Relaxed surfaces of Pd3Te2 (Cmcm)

Miller indices refer to the conventional cell with roughly a = 3.9 Å, b = 12.8 Å, c = 8.0 Å. A slab's termination, or an adsorbate's site, needn't be the most stable one. Unless it was free, the lattice is the bulk crystal's, which may come from another functional.

A (110) slab (18 Pd and 12 Te atoms), relaxed in RPBE with the first 12 atoms held:
30
Lattice="6.7824 0 0 0 8.0782 0 0 0 25.6348" pbc="T T F"
Te 5.628 0 10.925
Te 5.628 4.039 10.925
Te 2.041 2.02 11.9
Pd 3.038 4.582 12.203
Pd 3.038 7.536 12.203
Pd 4.62 2.02 12.686
Pd 5.482 6.059 12.949
Pd 0.282 0.543 13.431
Pd 0.282 3.497 13.431
Te 1.278 6.059 13.735
Te 4.474 0 14.71
Te 4.474 4.039 14.71
Te 6.392 4.054 7.41
Te 3.016 1.899 7.922
Pd 4.026 4.397 8.62
Pd 3.977 7.646 8.858
Pd 5.569 1.961 8.954
Pd 6.428 6.081 9.187
Pd 1.315 3.365 9.478
Pd 1.291 0.478 9.698
Te 2.251 5.969 9.884
Te 1.069 1.93 15.751
Pd 2.028 4.517 15.937
Pd 2.005 7.404 16.157
Pd 3.674 2.041 16.448
Pd 4.533 6 16.681
Pd 6.125 3.607 16.777
Pd 6.076 0.357 17.015
Te 0.303 5.938 17.713
Te 3.709 0.015 18.225

A (110) slab with OH added as an adsorbate (1 H, 1 O, 18 Pd and 12 Te atoms), relaxed in RPBE with the first 15 atoms held:
32
Lattice="6.7824 0 0 0 8.0782 0 0 0 25.6348" pbc="T T F"
Te 6.392 4.054 6.16
Te 3.016 1.899 6.672
Pd 4.026 4.397 7.37
Pd 3.977 7.646 7.608
Pd 5.569 1.961 7.704
Pd 6.428 6.081 7.937
Pd 1.315 3.365 8.228
Pd 1.291 0.478 8.448
Te 2.251 5.969 8.634
Te 5.628 0 9.675
Te 5.628 4.039 9.675
Te 2.041 2.02 10.65
Pd 3.038 4.582 10.953
Pd 3.038 7.536 10.953
Pd 4.62 2.02 11.436
Pd 5.578 6.036 11.656
Pd 0.324 0.544 12.22
Pd 0.311 3.485 12.217
Te 1.352 6.079 12.532
Te 4.536 4.047 13.37
Te 4.514 8.033 13.391
Te 1.104 1.986 14.516
Pd 1.929 4.559 14.707
Pd 2.054 7.461 14.937
Pd 3.757 1.943 15.153
Pd 4.546 6.017 15.412
Pd 6.135 0.333 15.718
Pd 6.122 3.474 15.732
Te 0.344 5.942 16.43
O 4.071 3.782 16.579
Te 3.79 8.045 16.989
H 4.068 3.593 17.536

A (110) slab with OH added as an adsorbate (1 H, 1 O, 18 Pd and 12 Te atoms), relaxed in RPBE with the first 15 atoms held:
32
Lattice="6.7824 0 0 0 8.0782 0 0 0 25.6348" pbc="T T F"
Te 6.392 4.054 6.16
Te 3.016 1.899 6.672
Pd 4.026 4.397 7.37
Pd 3.977 7.646 7.608
Pd 5.569 1.961 7.704
Pd 6.428 6.081 7.937
Pd 1.315 3.365 8.228
Pd 1.291 0.478 8.448
Te 2.251 5.969 8.634
Te 5.628 0 9.675
Te 5.628 4.039 9.675
Te 2.041 2.02 10.65
Pd 3.038 4.582 10.953
Pd 3.038 7.536 10.953
Pd 4.62 2.02 11.436
Pd 5.585 6.106 11.749
Pd 0.34 3.469 12.132
Pd 0.367 0.56 12.509
Te 1.387 6.074 12.665
Te 4.423 4.08 13.266
Te 4.489 0.112 13.372
Te 1.014 2.284 14.624
Pd 6.534 4.714 14.637
Pd 2.477 5.088 14.898
Pd 2.15 7.902 15.037
Pd 3.771 2.164 15.077
Pd 6.121 0.451 15.62
Pd 4.764 6.216 16.255
O 3.735 4.291 16.576
Te 0.586 6.331 16.637
Te 3.872 0.434 17.098
H 3.226 4.28 17.407

A (110) slab with O2H added as an adsorbate (1 H, 2 O, 18 Pd and 12 Te atoms), relaxed in RPBE with the first 15 atoms held:
33
Lattice="6.7824 0 0 0 8.0782 0 0 0 25.6348" pbc="T T F"
Te 6.392 4.054 6.16
Te 3.016 1.899 6.672
Pd 4.026 4.397 7.37
Pd 3.977 7.646 7.608
Pd 5.569 1.961 7.704
Pd 6.428 6.081 7.937
Pd 1.315 3.365 8.228
Pd 1.291 0.478 8.448
Te 2.251 5.969 8.634
Te 5.628 0 9.675
Te 5.628 4.039 9.675
Te 2.041 2.02 10.65
Pd 3.038 4.582 10.953
Pd 3.038 7.536 10.953
Pd 4.62 2.02 11.436
Pd 5.61 6.083 11.717
Pd 0.334 3.469 12.147
Pd 0.377 0.546 12.438
Te 1.402 6.058 12.699
Te 4.51 0.042 13.312
Te 4.434 4.105 13.28
Te 1.032 2.271 14.587
Pd 6.543 4.704 14.675
Pd 3.753 2.108 14.932
Pd 2.491 5.014 14.974
Pd 2.143 7.832 14.953
Pd 6.121 0.45 15.59
Pd 4.778 6.222 16.271
O 3.801 4.368 16.72
Te 0.583 6.353 16.65
Te 3.852 0.468 17.028
O 3.187 4.359 18.067
H 3.619 3.561 18.431

A (110) slab with O2H added as an adsorbate (1 H, 2 O, 18 Pd and 12 Te atoms), relaxed in RPBE with the first 15 atoms held:
33
Lattice="6.7824 0 0 0 8.0782 0 0 0 25.6348" pbc="T T F"
Te 6.392 4.054 6.16
Te 3.016 1.899 6.672
Pd 4.026 4.397 7.37
Pd 3.977 7.646 7.608
Pd 5.569 1.961 7.704
Pd 6.428 6.081 7.937
Pd 1.315 3.365 8.228
Pd 1.291 0.478 8.448
Te 2.251 5.969 8.634
Te 5.628 0 9.675
Te 5.628 4.039 9.675
Te 2.041 2.02 10.65
Pd 3.038 4.582 10.953
Pd 3.038 7.536 10.953
Pd 4.62 2.02 11.436
Pd 5.584 6.024 11.711
Pd 0.33 0.504 12.156
Pd 0.301 3.472 12.201
Te 1.385 6.014 12.608
Te 4.548 0.049 13.375
Te 4.515 4.069 13.423
Te 1.078 1.908 14.414
Pd 2.064 4.673 14.858
Pd 2.04 7.521 15.018
Pd 3.725 1.936 15.19
Pd 6.194 3.63 15.437
Pd 4.593 6.053 15.358
Pd 6.142 0.389 15.765
Te 0.277 5.995 16.486
O 2.73 3.397 16.609
Te 3.839 8.037 17.016
O 3.5 3.982 17.715
H 2.956 3.676 18.467

A (110) slab (18 Pd and 12 Te atoms), relaxed in RPBE with the first 15 atoms held:
30
Lattice="6.7824 0 0 0 8.0782 0 0 0 25.6348" pbc="T T F"
Te 6.392 4.054 6.16
Te 3.016 1.899 6.672
Pd 4.026 4.397 7.37
Pd 3.977 7.646 7.608
Pd 5.569 1.961 7.704
Pd 6.428 6.081 7.937
Pd 1.315 3.365 8.228
Pd 1.291 0.478 8.448
Te 2.251 5.969 8.634
Te 5.628 0 9.675
Te 5.628 4.039 9.675
Te 2.041 2.02 10.65
Pd 3.038 4.582 10.953
Pd 3.038 7.536 10.953
Pd 4.62 2.02 11.436
Pd 5.592 5.997 11.67
Pd 0.345 0.521 12.135
Pd 0.322 3.478 12.254
Te 1.383 6.051 12.576
Te 4.605 8.01 13.281
Te 4.51 4.05 13.484
Te 1.148 1.87 14.504
Pd 2.123 4.474 14.767
Pd 2.069 7.355 14.988
Pd 3.772 1.956 15.098
Pd 6.213 3.585 15.473
Pd 4.601 5.977 15.463
Pd 6.147 0.292 15.717
Te 0.356 5.89 16.5
Te 3.804 0.018 16.957
